Relaxed structures: Pm-3m SrZrO3(100) on Pm-3m KMgF3(100)

1 cell of SrZrO3(100) on 1 of KMgF3(100), with [001] along [010]; the film is strained by −4.6% and −4.6% in the plane and +2.6% along its normal. The learned potential PET-MAD placed the film on the substrate, for up to three pairs of terminations. DFT then relaxed up to 6 Å on each side of the interface, with the rest of the substrate held and the rest of the film rigid, and the same atoms of each slab alone.

The interface (15 F, 5 K, 5 Mg, 15 O, 5 Sr and 5 Zr atoms), relaxed in r2SCAN+rVV10:
50
Lattice="3.95 0 0 0 3.95 0 0 0 53.76" pbc="T T F"
F 1.971 1.975 7.208
K 3.949 3.949 7.283
F 1.974 0 9.204
Mg 1.972 1.975 9.187
F 3.948 1.975 9.202
F 1.973 1.975 11.18
K 3.947 3.946 11.191
F 1.975 0 13.166
F 0 1.975 13.166
Mg 1.975 1.975 13.166
K 0 0 15.141
F 1.975 1.975 15.141
F 1.975 0 17.116
F 0 1.975 17.116
Mg 1.975 1.975 17.116
K 0 0 19.091
F 1.975 1.975 19.091
F 1.976 0 21.072
F 0.001 1.975 21.071
Mg 1.976 1.975 21.076
K 0.001 0.001 23.036
F 1.976 1.975 23.06
F 1.978 0.001 25.035
F 0.002 1.973 25.013
Mg 1.976 1.974 25.07
O 1.983 1.989 27.035
Sr 3.938 3.926 27.099
O 0.011 1.871 28.927
Zr 1.979 1.954 29.149
O 2.029 3.918 29.406
Sr 3.943 0.004 31.34
O 1.966 1.953 31.298
Zr 1.969 1.964 33.411
O 3.944 1.964 33.411
O 1.969 3.939 33.411
O 1.969 1.964 35.534
Sr 3.944 3.939 35.534
Zr 1.969 1.964 37.657
O 3.944 1.964 37.657
O 1.969 3.939 37.657
O 1.969 1.964 39.78
Sr 3.944 3.939 39.78
O 1.997 3.938 41.63
Zr 1.972 1.964 41.919
O 0.001 1.958 42.202
O 1.981 1.965 44.057
Sr 3.928 3.94 44.077
O 1.952 3.939 45.756
Zr 1.962 1.963 46.131
O 3.933 1.964 46.585

The strained slab of Pm-3m SrZrO3(100) alone (15 O, 5 Sr and 5 Zr atoms), relaxed in r2SCAN+rVV10:
25
Lattice="3.95 0 0 0 3.95 0 0 0 33.6" pbc="T T F"
O 2.002 2 7.028
Sr 3.932 3.902 7.233
O 0.021 1.861 9.02
Zr 1.985 1.95 9.125
O 2.066 3.915 9.32
Sr 3.945 0.009 11.338
O 1.972 1.954 11.289
Zr 1.973 1.969 13.398
O 3.948 1.969 13.398
O 1.973 3.944 13.398
O 1.973 1.969 15.521
Sr 3.948 3.944 15.521
Zr 1.973 1.969 17.644
O 3.948 1.969 17.644
O 1.973 3.944 17.644
O 1.973 1.969 19.767
Sr 3.948 3.944 19.767
O 2.001 3.943 21.617
Zr 1.976 1.969 21.906
O 0.004 1.963 22.189
O 1.985 1.97 24.045
Sr 3.932 3.945 24.065
O 1.955 3.944 25.744
Zr 1.965 1.968 26.119
O 3.937 1.969 26.572

The interface (15 F, 5 K, 5 Mg, 15 O, 5 Sr and 5 Zr atoms), relaxed in r2SCAN+rVV10:
50
Lattice="3.95 0 0 0 3.95 0 0 0 53.76" pbc="T T F"
F 1.971 1.975 7.161
K 3.949 3.949 7.236
Mg 1.972 1.975 9.14
F 1.974 0 9.156
F 3.948 1.975 9.155
F 1.973 1.975 11.133
K 3.947 3.946 11.144
F 1.975 0 13.118
F 0 1.975 13.118
Mg 1.975 1.975 13.118
K 0 0 15.093
F 1.975 1.975 15.093
F 1.975 0 17.068
F 0 1.975 17.068
Mg 1.975 1.975 17.068
K 0 0 19.043
F 1.975 1.975 19.043
F 1.977 0.004 21.021
F 0.002 1.979 21.033
Mg 1.977 1.979 21.026
K 0.007 0.006 23.015
F 1.979 1.982 23.01
F 1.983 0.009 24.831
Mg 1.983 1.984 24.991
F 0.009 1.986 25.199
O 1.983 1.99 27.042
Zr 0.01 1.994 27.505
O 0.001 0.018 27.917
Sr 1.98 0.022 29.61
O 0.026 1.993 29.606
O 1.999 1.994 31.46
Zr 0.021 1.996 31.751
O 0.041 0.02 32.04
Sr 1.994 0.021 33.891
O 0.018 1.996 33.891
O 0.018 0.021 36.014
Zr 0.018 1.996 36.014
O 1.994 1.996 36.014
Sr 1.994 0.021 38.137
O 0.018 1.996 38.137
O 0.018 0.021 40.26
Zr 0.018 1.996 40.26
O 1.994 1.996 40.26
Sr 1.994 0.021 42.331
O 0.018 1.994 42.368
O 3.92 0.013 44.459
Zr 0.012 1.992 44.529
O 1.981 1.964 44.484
Sr 1.993 0.024 46.391
O 0.011 1.986 46.617

The strained slab of Pm-3m SrZrO3(100) alone (15 O, 5 Sr and 5 Zr atoms), relaxed in r2SCAN+rVV10:
25
Lattice="3.95 0 0 0 3.95 0 0 0 33.6" pbc="T T F"
O 0.018 0.027 7.021
Zr 0.019 2.001 7.483
O 1.994 2.005 7.861
Sr 1.997 0.03 9.53
O 0.019 1.994 9.553
O 0.033 0.02 11.401
Zr 0.024 1.997 11.703
O 2.001 1.982 11.999
Sr 1.999 0.025 13.841
O 0.024 2 13.841
O 0.024 0.025 15.964
Zr 0.024 2 15.964
O 1.999 2 15.964
Sr 1.999 0.025 18.087
O 0.024 2 18.087
O 0.024 0.025 20.21
Zr 0.024 2 20.21
O 1.999 2 20.21
Sr 1.999 0.025 22.281
O 0.024 1.998 22.318
O 3.925 0.017 24.409
O 1.987 1.968 24.434
Zr 0.018 1.996 24.479
Sr 1.999 0.028 26.34
O 0.016 1.99 26.567

The interface (15 F, 5 K, 5 Mg, 15 O, 5 Sr and 5 Zr atoms), relaxed in r2SCAN+rVV10:
50
Lattice="3.95 0 0 0 3.95 0 0 0 53.76" pbc="T T F"
F 3.947 1.976 7.264
F 1.966 3.95 7.264
Mg 1.971 1.976 7.373
F 1.974 1.975 9.312
K 3.947 3.949 9.258
F 1.971 0.001 11.286
Mg 1.976 1.976 11.293
F 3.948 1.975 11.285
K 0 0 13.274
F 1.975 1.975 13.274
F 1.975 0 15.249
F 0 1.975 15.249
Mg 1.975 1.975 15.249
K 0 0 17.224
F 1.975 1.975 17.224
F 1.975 0 19.199
F 0 1.975 19.199
Mg 1.975 1.975 19.199
K 0 0 21.186
F 1.975 1.974 21.183
F 0 1.973 23.16
Mg 1.975 1.973 23.165
F 1.975 3.948 23.175
F 1.976 1.972 25.156
K 0 3.949 25.156
O 0.001 1.979 27.097
Zr 1.975 1.975 27.419
O 1.98 0 27.717
O 1.973 1.975 29.507
Sr 0 3.947 29.482
O 3.949 1.976 31.357
Zr 1.974 1.974 31.653
O 1.976 3.949 31.941
O 1.973 1.974 33.792
Sr 3.948 3.949 33.792
Zr 1.973 1.974 35.915
O 3.948 1.974 35.915
O 1.973 3.949 35.915
O 1.973 1.974 38.038
Sr 3.948 3.949 38.038
Zr 1.973 1.974 40.161
O 3.948 1.974 40.161
O 1.973 3.949 40.161
Sr 3.948 3.948 42.232
O 1.973 1.971 42.269
O 3.936 1.941 44.386
Zr 1.967 1.97 44.431
O 1.924 3.941 44.36
Sr 3.948 0.002 46.292
O 1.965 1.964 46.518
